Relaxed structures from a DFT study of a Si dangling bond (backed by three Si, a model of the Pb1 centre) near the interface of SiO2 on Si(001)

They can include metastable forms and reference structures, such as a clean host or a free molecule. Learned potentials proposed many of the starting structures, and made any amorphous part.

A reaction's end (H8O86Si166), relaxed in r2SCAN:
260
Lattice="12.1738 0 0 0 12.1738 0 -0.3008 0.1299 29.8115" pbc="T T T"
O 0.925 8.302 0.003
O 5.966 6.085 0.114
Si 9.472 11.296 0.125
O 3.822 1.38 0.222
Si 2.411 8.936 0.385
H 4.84 9.791 0.352
Si 2.266 0.926 0.546
O 10.531 10.132 0.483
Si 4.478 5.558 0.642
Si 7.248 10.611 0.649
Si 5.299 1.926 0.7
Si 11.921 3.915 0.739
Si 7.459 6.623 0.677
Si 11.701 7.661 0.657
Si 9.57 3.305 0.903
O 10.008 0.361 1.005
H 4.777 9.768 1.093
Si 2.31 10.979 1.681
Si 3.505 7.345 1.822
Si 6.146 0.09 1.921
Si 7.239 8.606 1.932
Si 10.935 9.44 1.94
Si 1.128 2.442 1.957
Si 8.419 4.979 2.045
Si 12.102 5.863 2.006
Si 4.828 3.742 2.072
Si 9.704 1.418 2.225
Si 4.183 11.57 3.14
Si 5.337 8.016 3.231
Si 0.528 10.421 3.186
Si 2.93 3.148 3.322
Si 1.768 6.645 3.27
Si 9.06 9.106 3.337
Si 7.835 0.699 3.426
Si 6.65 4.29 3.414
Si 10.251 5.558 3.405
Si 11.604 1.805 3.474
Si 3.559 1.226 4.564
Si 6.003 6.19 4.642
Si 1.139 8.554 4.559
Si 4.762 9.811 4.624
Si 10.887 3.692 4.717
Si 2.375 4.924 4.731
Si 8.454 10.972 4.673
Si -0.039 12.12 4.735
Si 7.223 2.487 4.787
Si 9.667 7.356 4.769
Si 1.793 0.615 6.025
Si 5.347 1.839 6.02
Si 4.213 5.539 6.043
Si 11.535 7.979 6.033
Si 2.946 9.162 5.979
Si 6.604 10.377 6.011
Si 9.072 3.08 6.091
Si 0.534 4.317 6.062
Si 7.81 6.747 6.062
Si 10.269 11.566 6.057
Si 9.675 1.235 7.409
Si 1.153 2.461 7.376
Si 4.788 3.683 7.382
Si 8.435 4.914 7.42
Si -0.063 6.145 7.405
Si 3.578 7.361 7.386
Si 7.211 8.569 7.413
Si 10.886 9.764 7.428
Si 2.368 10.971 7.388
Si 5.993 12.2 7.383
Si 7.827 0.643 8.742
Si 2.968 3.085 8.744
Si 11.502 1.863 8.751
Si 6.606 4.28 8.764
Si 10.276 5.529 8.757
Si 1.763 6.735 8.758
Si 5.397 7.946 8.775
Si 9.048 9.152 8.778
Si 0.539 10.401 8.765
Si 4.18 11.579 8.754
Si -0.069 0.059 10.125
Si 3.569 1.252 10.098
Si 7.237 2.465 10.12
Si 10.903 3.698 10.113
Si 2.38 4.905 10.118
Si 5.992 6.1 10.14
Si 9.641 7.311 10.143
Si 1.129 8.556 10.102
Si 4.791 9.772 10.125
Si 8.439 11.003 10.109
Si 1.752 0.667 11.489
Si 5.397 1.851 11.454
Si 9.067 3.108 11.473
Si 0.573 4.283 11.479
Si 4.175 5.501 11.528
Si 7.819 6.684 11.517
Si 11.483 7.931 11.465
Si 2.954 9.143 11.452
Si 6.615 10.401 11.472
Si 10.263 11.631 11.463
Si 9.683 1.302 12.829
Si -0.03 6.107 12.818
Si 7.191 8.553 12.799
Si 10.834 9.771 12.776
Si 2.337 10.967 12.778
Si 6 12.228 12.837
Si 1.19 2.489 12.899
Si 4.811 3.643 12.858
Si 8.45 4.869 12.927
Si 3.535 7.353 12.864
Si 8.993 9.202 14.13
Si 0.503 10.328 14.097
Si 4.144 11.556 14.143
Si 7.832 0.752 14.17
Si 11.499 1.907 14.219
Si 10.36 5.516 14.196
Si 5.376 7.983 14.178
Si 3.054 3.016 14.295
Si 6.582 4.23 14.289
Si 1.739 6.7 14.261
Si 9.723 7.406 15.447
Si 8.372 11.07 15.448
Si -0.097 12.157 15.425
Si 5.979 6.167 15.503
Si 3.594 1.106 15.638
Si 10.927 3.715 15.646
Si 2.507 4.893 15.612
Si 1.052 8.55 15.57
Si 4.777 9.787 15.565
Si 7.154 2.396 15.758
Si 7.946 6.595 16.664
Si 10.284 11.445 16.732
Si 1.776 0.109 16.815
Si 2.831 9.359 16.832
Si 6.445 10.931 16.793
Si 8.893 3.557 16.898
Si 0.684 4.327 16.938
Si 11.252 8.468 16.901
Si 5.542 1.054 17.009
Si 4.307 5.575 17.029
O 8.297 5.069 17.146
O 10.737 9.965 17.27
O 2.325 10.828 17.337
O 0.402 5.789 17.601
H 4.797 4.354 17.736
H 10.04 0.161 17.899
O 7.849 7.628 17.924
O 1.257 0.773 18.208
O 1.038 3.362 18.211
O 3.063 8.427 18.176
O 6.893 10.164 18.19
O 9.237 3.105 18.437
O 11.348 7.849 18.411
Si 4.14 7.304 18.665
Si 11.717 6.348 18.849
Si 7.027 8.678 18.827
O 10.38 5.47 18.999
O 5.533 8.081 18.969
Si 1.581 2.098 19.057
Si 4.608 1.353 19.208
O 3.193 2.193 19.246
Si 9.673 4.152 19.606
O 4.334 12.025 19.803
O 3.713 6.719 20.143
O 5.616 2.148 20.199
O 0.435 6.329 20.176
O 7.822 8.807 20.224
O 8.401 4.644 20.444
O 0.785 1.976 20.462
O 10.762 3.416 20.509
H 2.146 10.992 20.582
O 6.066 5.723 20.803
Si 3.471 11.389 21.048
O 10.582 0.865 21.13
O 7.997 1.476 21.072
H 2.415 7.941 21.119
O 8.701 11.145 21.12
Si 11.53 2.188 21.189
Si 4.702 6.358 21.4
Si 6.55 2.035 21.515
Si 7.268 4.929 21.534
Si 8.124 9.695 21.543
Si 9.1 0.438 21.643
Si 0.551 6.91 21.675
O 4.229 10.106 21.681
O 1.74 7.994 21.803
O 6.729 3.521 22.131
O 11.335 7.622 22.074
O 3.344 0.355 22.196
O 5.063 7.702 22.209
O 3.998 5.244 22.331
O 6.736 9.81 22.353
O 9.221 9.034 22.506
O 5.86 1.075 22.634
O 0.776 5.619 22.627
Si 5.24 9.26 22.602
O 11.761 2.627 22.729
O 7.775 5.844 22.772
Si 4.332 1.137 23.201
O 3.893 2.686 23.165
O 9.974 4.579 23.2
Si 10.403 8.23 23.228
O 9.012 0.523 23.259
Si 3.875 4.231 23.587
Si 10.985 3.497 23.852
Si 8.957 5.652 23.863
O 9.734 7.042 24.114
Si 1.063 5.273 24.171
O 11.293 9.149 24.228
O 4.966 9.429 24.199
O 2.46 4.499 24.308
O 11.275 0.237 24.469
Si 9.822 0.93 24.589
O 4.236 0.453 24.673
O 10.061 2.519 24.743
O -0.093 4.284 24.741
O 5.049 4.505 24.677
O 1.678 12.015 24.944
O 1.084 6.647 25.002
O 4.811 7.045 25.134
O 8.394 5.102 25.266
Si 5.421 8.507 25.458
O 7.047 8.508 25.612
Si 0.207 12.165 25.606
Si 3.069 12.282 25.744
Si 11.177 9.381 25.836
O 9.034 0.445 25.89
Si 4.952 5.611 25.858
O 9.583 9.431 26.092
O -0.243 10.753 26.301
Si 1.101 7.367 26.445
O 2.247 8.511 26.403
O 0.304 1.321 26.571
O 11.855 8.135 26.64
Si 8.071 9.264 26.624
O 2.902 1.394 26.725
Si 7.754 5.057 26.741
O 6.287 5.732 26.749
O 3.28 11 26.7
O 3.686 5.242 26.77
O 7.466 10.75 26.849
O 4.785 8.97 26.881
O 7.465 3.534 27.179
Si 3.272 9.467 27.205
Si 8.292 12.094 27.203
Si 1.553 1.932 27.456
O 1.747 3.553 27.61
O 1.393 6.215 27.566
O 7.283 1.023 27.795
Si 2.477 5.009 27.805
O 8.734 5.854 27.763
O 8.171 8.453 28.016
Si 7.287 2.515 28.414
O 9.376 11.749 28.356
Si 8.724 7.134 28.792
O 2.892 9.351 28.773
O 1.275 1.22 28.888
H -0.147 4.298 29.146
O 5.887 2.622 29.238
H 6.255 10.549 29.161
O 3.15 5.163 29.274
O 10.242 7.408 29.346
O 8.556 2.809 29.364

A reaction's end (H8O86Si166), relaxed in r2SCAN:
260
Lattice="12.1738 0 0 0 12.1738 0 -0.3008 0.1299 29.8115" pbc="T T T"
O 0.962 8.321 0.006
Si 9.404 11.27 0.122
O 3.829 1.376 0.221
O 6.033 5.918 0.157
Si 2.457 8.953 0.388
Si 2.274 0.923 0.54
O 10.454 10.097 0.476
Si 11.727 7.67 0.64
Si 5.301 1.916 0.717
Si 11.926 3.908 0.741
Si 4.501 5.503 0.658
Si 7.488 6.58 0.693
Si 7.167 10.597 0.659
Si 9.58 3.285 0.903
O 9.943 0.318 1.021
Si 2.334 10.979 1.681
Si 3.544 7.337 1.797
Si 7.224 8.582 1.923
Si 10.923 9.433 1.927
Si 6.136 0.087 1.951
Si 1.13 2.429 1.957
Si 12.119 5.866 1.991
Si 4.822 3.711 2.106
Si 8.448 4.957 2.066
Si 9.689 1.4 2.229
Si 1.793 6.642 3.25
Si 5.341 8.011 3.231
Si 0.531 10.414 3.17
Si 4.186 11.557 3.153
Si 2.922 3.126 3.341
Si 9.053 9.093 3.331
Si 7.831 0.695 3.448
Si 6.658 4.281 3.422
Si 10.277 5.552 3.409
Si 11.601 1.787 3.466
Si 1.145 8.545 4.544
Si 3.556 1.209 4.579
Si 6.007 6.182 4.643
Si 4.766 9.799 4.631
Si 10.899 3.679 4.715
Si 2.378 4.922 4.728
Si 8.457 10.96 4.676
Si -0.034 12.106 4.731
Si 7.224 2.484 4.803
Si 9.669 7.348 4.767
Si 1.791 0.603 6.032
Si 5.347 1.832 6.029
Si 4.217 5.531 6.043
Si 11.54 7.973 6.025
Si 2.945 9.154 5.978
Si 6.607 10.368 6.016
Si 9.081 3.075 6.094
Si 0.54 4.31 6.062
Si 7.814 6.739 6.063
Si 10.275 11.555 6.055
Si 9.682 1.227 7.408
Si 1.158 2.454 7.379
Si 4.789 3.677 7.387
Si 8.441 4.908 7.422
Si -0.061 6.139 7.402
Si 3.579 7.353 7.386
Si 7.217 8.56 7.416
Si 10.893 9.755 7.426
Si 2.369 10.96 7.391
Si 5.997 12.192 7.387
Si 7.833 0.637 8.742
Si 2.97 3.079 8.749
Si 11.506 1.858 8.752
Si 6.611 4.274 8.765
Si 10.281 5.526 8.758
Si 1.765 6.728 8.757
Si 5.399 7.94 8.775
Si 9.054 9.145 8.779
Si 0.542 10.392 8.768
Si 4.183 11.571 8.757
Si -0.064 0.054 10.126
Si 3.572 1.245 10.1
Si 7.242 2.459 10.121
Si 10.906 3.694 10.114
Si 2.382 4.899 10.12
Si 5.995 6.094 10.14
Si 9.646 7.307 10.145
Si 1.133 8.549 10.104
Si 4.795 9.765 10.127
Si 8.445 10.997 10.109
Si 1.755 0.662 11.491
Si 5.401 1.846 11.454
Si 9.071 3.104 11.474
Si 0.576 4.278 11.48
Si 4.178 5.497 11.529
Si 7.822 6.68 11.517
Si 11.487 7.927 11.469
Si 2.957 9.138 11.454
Si 6.619 10.396 11.472
Si 10.268 11.627 11.465
Si 9.687 1.298 12.831
Si -0.026 6.102 12.82
Si 7.195 8.549 12.799
Si 10.838 9.768 12.779
Si 2.34 10.962 12.78
Si 6.003 12.224 12.838
Si 1.193 2.485 12.901
Si 4.813 3.638 12.858
Si 8.453 4.865 12.926
Si 3.538 7.348 12.866
Si 8.997 9.199 14.132
Si 0.506 10.327 14.102
Si 4.147 11.554 14.143
Si 7.836 0.748 14.171
Si 11.503 1.905 14.222
Si 10.362 5.512 14.196
Si 5.379 7.981 14.178
Si 3.056 3.013 14.296
Si 6.585 4.226 14.287
Si 1.743 6.697 14.263
Si 9.728 7.402 15.448
Si -0.094 12.156 15.431
Si 5.982 6.163 15.499
Si 8.374 11.067 15.45
Si 3.595 1.103 15.639
Si 10.93 3.715 15.648
Si 2.51 4.891 15.614
Si 1.056 8.548 15.572
Si 4.78 9.785 15.564
Si 7.158 2.394 15.757
Si 7.949 6.589 16.66
Si 10.285 11.442 16.735
Si 1.779 0.108 16.822
Si 2.835 9.358 16.832
Si 6.446 10.93 16.794
Si 8.896 3.554 16.9
Si 0.687 4.328 16.941
Si 11.256 8.465 16.903
Si 5.545 1.055 17.007
Si 4.312 5.574 17.028
O 8.297 5.064 17.146
O 10.739 9.961 17.271
O 2.327 10.826 17.338
O 0.411 5.788 17.611
H 4.803 4.352 17.735
H 10.041 0.156 17.903
O 7.847 7.625 17.916
O 1.265 0.77 18.219
O 1.035 3.357 18.21
O 3.071 8.429 18.176
O 6.89 10.162 18.191
O 9.24 3.102 18.439
O 11.353 7.848 18.414
Si 4.144 7.303 18.664
Si 7.032 8.675 18.825
Si 11.718 6.347 18.854
O 10.378 5.469 18.991
O 5.539 8.075 18.98
Si 1.584 2.101 19.062
Si 4.61 1.362 19.203
O 3.196 2.203 19.247
Si 9.674 4.153 19.605
O 4.333 12.032 19.793
O 3.707 6.715 20.137
O 5.62 2.153 20.197
O 0.421 6.325 20.191
O 7.846 8.805 20.212
O 8.4 4.648 20.439
O 0.79 1.987 20.47
O 10.763 3.425 20.514
H 2.128 11.026 20.563
O 6.057 5.709 20.798
Si 3.46 11.4 21.032
O 10.59 0.877 21.142
O 7.998 1.469 21.063
H 2.395 7.962 21.114
O 8.73 11.144 21.114
Si 11.536 2.202 21.199
Si 4.697 6.357 21.392
Si 6.555 2.034 21.511
Si 7.266 4.928 21.53
Si 8.127 9.702 21.529
Si 9.107 0.442 21.642
O 4.198 10.099 21.648
Si 0.531 6.928 21.682
O 1.72 8.013 21.798
O 6.74 3.517 22.132
O 11.312 7.642 22.066
O 3.347 0.359 22.188
O 5.071 7.707 22.185
O 3.986 5.257 22.335
O 6.717 9.843 22.295
O 9.188 9.037 22.529
O 5.862 1.075 22.63
Si 5.233 9.27 22.56
O 11.764 2.645 22.738
O 0.755 5.655 22.657
O 7.768 5.85 22.765
Si 4.333 1.144 23.194
O 3.901 2.695 23.157
O 9.959 4.577 23.206
Si 10.383 8.235 23.233
O 9.003 0.532 23.258
Si 3.864 4.237 23.587
Si 10.978 3.506 23.862
Si 8.941 5.653 23.864
O 9.726 7.039 24.118
Si 1.055 5.287 24.193
O 11.28 9.148 24.233
O 4.974 9.446 24.156
O 2.441 4.488 24.298
O 11.262 0.239 24.47
Si 9.811 0.933 24.591
O 4.23 0.463 24.666
O 5.03 4.522 24.682
O 10.058 2.522 24.75
O -0.111 4.305 24.756
O 1.666 12.039 24.93
O 1.111 6.647 25.046
O 4.8 7.068 25.122
O 8.365 5.106 25.263
Si 5.415 8.533 25.424
O 7.04 8.517 25.605
Si 0.199 12.172 25.604
Si 3.055 0.137 25.732
Si 11.167 9.385 25.841
O 9.021 0.443 25.889
Si 4.935 5.637 25.854
O 9.572 9.444 26.099
O -0.245 10.756 26.298
Si 1.095 7.378 26.484
O 2.226 8.536 26.466
O 0.293 1.326 26.573
O 11.839 8.137 26.647
Si 8.059 9.268 26.627
O 2.892 1.434 26.699
Si 7.734 5.074 26.743
O 3.243 11.043 26.709
O 3.661 5.28 26.763
O 6.268 5.756 26.751
O 4.768 9.036 26.819
O 7.443 10.751 26.853
O 7.438 3.555 27.193
Si 3.271 9.514 27.215
Si 8.268 12.098 27.199
Si 1.544 1.947 27.449
O 1.732 3.57 27.609
O 1.385 6.231 27.614
O 7.265 1.039 27.781
Si 2.472 5.019 27.817
O 8.729 5.867 27.752
O 8.166 8.457 28.02
Si 7.282 2.523 28.419
O 9.336 11.747 28.363
Si 8.736 7.139 28.791
O 2.955 9.425 28.803
O 1.286 1.226 28.88
H -0.147 4.277 29.144
H 5.288 7.995 29.062
H 5.381 8.705 29.245
H 6.092 10.59 29.21
O 5.895 2.618 29.265
O 3.175 5.135 29.276
O 10.263 7.414 29.328
O 8.565 2.807 29.355

A reaction's end (H8O86Si166), relaxed in r2SCAN:
260
Lattice="12.1738 0 0 0 12.1738 0 -0.3008 0.1299 29.8115" pbc="T T T"
O 5.962 6.081 0.108
Si 9.319 11.255 0.126
O 3.863 1.503 0.195
Si 2.392 8.883 0.311
Si 2.351 0.931 0.521
O 10.372 10.091 0.506
Si 4.472 5.565 0.639
Si 11.692 7.644 0.632
Si 5.342 1.976 0.729
Si 7.447 6.629 0.678
Si 11.956 3.906 0.753
Si 7.083 10.599 0.769
Si 9.602 3.311 0.897
O 9.851 0.334 0.992
H 4.054 10.518 1
Si 2.609 10.954 1.541
Si 3.513 7.365 1.818
Si 10.945 9.438 1.919
Si 6.136 0.132 1.996
Si 1.154 2.402 1.952
Si 8.432 4.986 2.038
Si 12.112 5.865 2.009
Si 7.214 8.599 1.958
Si 4.837 3.773 2.099
Si 9.679 1.412 2.216
Si 0.618 10.408 3.125
Si 5.323 8.042 3.244
Si 2.933 3.159 3.331
Si 1.776 6.659 3.268
Si 9.081 9.107 3.348
Si 4.235 11.679 3.268
Si 11.608 1.775 3.447
Si 6.664 4.32 3.429
Si 10.259 5.558 3.407
Si 7.846 0.725 3.479
Si 3.565 1.297 4.649
Si 1.146 8.565 4.552
Si 10.897 3.676 4.701
Si 2.379 4.939 4.729
Si 6.006 6.215 4.656
Si 4.773 9.837 4.651
Si 8.47 10.975 4.683
Si 0.006 12.101 4.705
Si 7.228 2.523 4.819
Si 9.68 7.351 4.781
Si 1.788 0.632 6.05
Si 11.547 7.985 6.038
Si 2.949 9.178 5.987
Si 6.622 10.385 6.032
Si 10.303 11.565 6.047
Si 5.37 1.88 6.072
Si 9.094 3.094 6.103
Si 0.537 4.321 6.056
Si 4.217 5.551 6.05
Si 7.819 6.76 6.075
Si 6.01 0.039 7.398
Si 9.696 1.238 7.405
Si 1.152 2.477 7.39
Si 4.8 3.717 7.416
Si 8.451 4.928 7.432
Si -0.053 6.148 7.407
Si 3.585 7.374 7.392
Si 7.227 8.579 7.432
Si 10.901 9.77 7.433
Si 2.375 10.983 7.399
Si 7.849 0.652 8.747
Si 11.507 1.877 8.763
Si 2.972 3.097 8.756
Si 6.625 4.301 8.784
Si 10.289 5.544 8.767
Si 1.772 6.741 8.762
Si 5.406 7.955 8.783
Si 9.064 9.164 8.791
Si 0.549 10.409 8.775
Si 4.191 11.589 8.763
Si -0.06 0.069 10.132
Si 3.577 1.262 10.105
Si 7.251 2.474 10.126
Si 10.907 3.711 10.123
Si 2.387 4.915 10.128
Si 1.138 8.562 10.108
Si 4.8 9.781 10.132
Si 8.452 11.014 10.119
Si 6.005 6.117 10.156
Si 9.655 7.324 10.154
Si 1.761 0.674 11.495
Si 5.408 1.858 11.457
Si 9.075 3.118 11.483
Si 0.58 4.293 11.486
Si 4.184 5.51 11.536
Si 7.832 6.699 11.528
Si 11.494 7.942 11.476
Si 2.962 9.15 11.458
Si 6.625 10.41 11.477
Si 10.274 11.641 11.473
Si 6.007 0.062 12.842
Si 9.691 1.311 12.837
Si -0.022 6.115 12.826
Si 7.2 8.566 12.808
Si 10.843 9.781 12.785
Si 2.344 10.973 12.783
Si 1.197 2.496 12.903
Si 4.819 3.65 12.861
Si 8.457 4.879 12.934
Si 3.542 7.361 12.871
Si 9.002 9.213 14.139
Si 0.511 10.335 14.105
Si 4.151 11.563 14.146
Si 7.84 0.758 14.176
Si 11.508 1.914 14.224
Si 10.368 5.524 14.201
Si 5.384 7.992 14.183
Si 3.061 3.022 14.297
Si 6.588 4.237 14.29
Si 1.747 6.707 14.268
Si -0.092 12.164 15.431
Si 5.982 6.171 15.502
Si 9.73 7.413 15.451
Si 8.378 11.079 15.459
Si 3.598 1.112 15.64
Si 10.933 3.722 15.649
Si 2.511 4.897 15.616
Si 1.057 8.556 15.576
Si 4.782 9.794 15.569
Si 7.159 2.404 15.758
Si 7.95 6.597 16.659
Si 10.291 11.453 16.741
Si 1.781 0.115 16.82
Si 2.835 9.365 16.836
Si 6.448 10.938 16.799
Si 8.898 3.562 16.897
Si 0.688 4.332 16.942
Si 11.256 8.474 16.907
Si 5.547 1.063 17.008
Si 4.311 5.578 17.029
O 8.303 5.073 17.145
O 10.743 9.971 17.277
O 2.329 10.835 17.341
O 0.405 5.795 17.603
H 4.804 4.356 17.735
H 10.051 0.168 17.909
O 7.846 7.633 17.915
O 1.258 0.778 18.212
O 1.036 3.367 18.216
O 3.065 8.432 18.179
O 6.888 10.166 18.196
O 9.242 3.106 18.434
O 11.348 7.853 18.416
Si 4.138 7.303 18.664
Si 7.025 8.677 18.824
Si 11.719 6.352 18.852
O 10.383 5.47 19.003
O 5.533 8.077 18.973
Si 1.579 2.103 19.063
Si 4.607 1.362 19.2
O 3.191 2.198 19.249
Si 9.673 4.153 19.605
O 4.34 12.026 19.78
O 3.705 6.71 20.136
O 5.615 2.155 20.194
O 0.439 6.333 20.178
O 7.83 8.794 20.215
O 8.394 4.645 20.433
O 0.78 1.979 20.466
O 10.755 3.415 20.513
H 2.145 10.992 20.544
O 6.052 5.705 20.796
Si 3.469 11.387 21.018
O 10.576 0.858 21.121
O 7.992 1.468 21.059
H 2.408 7.931 21.139
O 8.705 11.136 21.099
Si 11.521 2.183 21.189
Si 4.692 6.349 21.393
Si 6.55 2.032 21.508
Si 7.262 4.925 21.526
Si 8.124 9.69 21.529
Si 9.094 0.429 21.631
Si 0.542 6.893 21.686
O 4.219 10.101 21.652
O 1.749 7.953 21.842
O 6.737 3.514 22.13
O 11.332 7.624 22.071
O 3.338 0.356 22.162
O 5.064 7.699 22.187
O 3.984 5.242 22.331
O 6.728 9.816 22.323
O 9.212 9.033 22.504
O 5.854 1.07 22.621
O 0.735 5.588 22.626
Si 5.235 9.259 22.573
O 11.737 2.609 22.733
O 7.769 5.849 22.757
O 8.993 0.504 23.248
Si 4.323 1.128 23.179
O 3.885 2.678 23.157
O 9.958 4.57 23.2
Si 10.395 8.229 23.224
Si 3.857 4.222 23.584
Si 10.955 3.477 23.853
Si 8.945 5.653 23.854
O 9.729 7.038 24.107
Si 1.032 5.242 24.17
O 11.277 9.15 24.228
O 4.966 9.43 24.168
O 2.437 4.482 24.299
O 11.25 0.237 24.465
O 4.221 0.421 24.639
Si 9.792 0.913 24.583
O 10.018 2.505 24.737
O -0.116 4.248 24.748
O 5.026 4.496 24.679
O 1.646 12.04 24.889
O 1.032 6.616 24.998
O 4.816 7.042 25.096
O 8.371 5.114 25.255
Si 5.423 8.505 25.423
O 7.048 8.508 25.588
Si 0.193 12.167 25.591
Si 3.041 12.255 25.695
Si 4.937 5.619 25.845
Si 11.162 9.384 25.836
O 9.018 0.41 25.885
O 9.567 9.452 26.098
O -0.244 10.752 26.291
Si 1.071 7.339 26.438
O 2.243 8.451 26.373
O 0.305 1.31 26.572
O 11.839 8.134 26.637
Si 8.049 9.273 26.617
O 3.197 10.946 26.62
O 2.905 1.361 26.693
Si 7.737 5.075 26.732
O 6.267 5.742 26.742
O 3.666 5.272 26.759
O 4.781 8.97 26.839
O 7.412 10.749 26.846
O 7.459 3.553 27.174
Si 3.258 9.429 27.159
Si 8.257 12.084 27.198
Si 1.57 1.914 27.44
O 1.769 3.534 27.596
O 1.358 6.187 27.562
O 7.299 1.058 27.783
Si 2.469 5.005 27.8
O 8.714 5.872 27.753
O 8.148 8.463 28.009
H 4.735 0.158 28.231
Si 7.331 2.54 28.415
O 9.303 11.698 28.369
H 5.124 11.745 28.469
O 2.907 9.29 28.731
Si 8.701 7.145 28.785
O 1.325 1.202 28.876
H -0.123 4.295 29.157
O 5.964 2.656 29.29
O 8.628 2.842 29.326
O 3.146 5.168 29.27
O 10.222 7.397 29.337
O 0.613 8.368 29.742
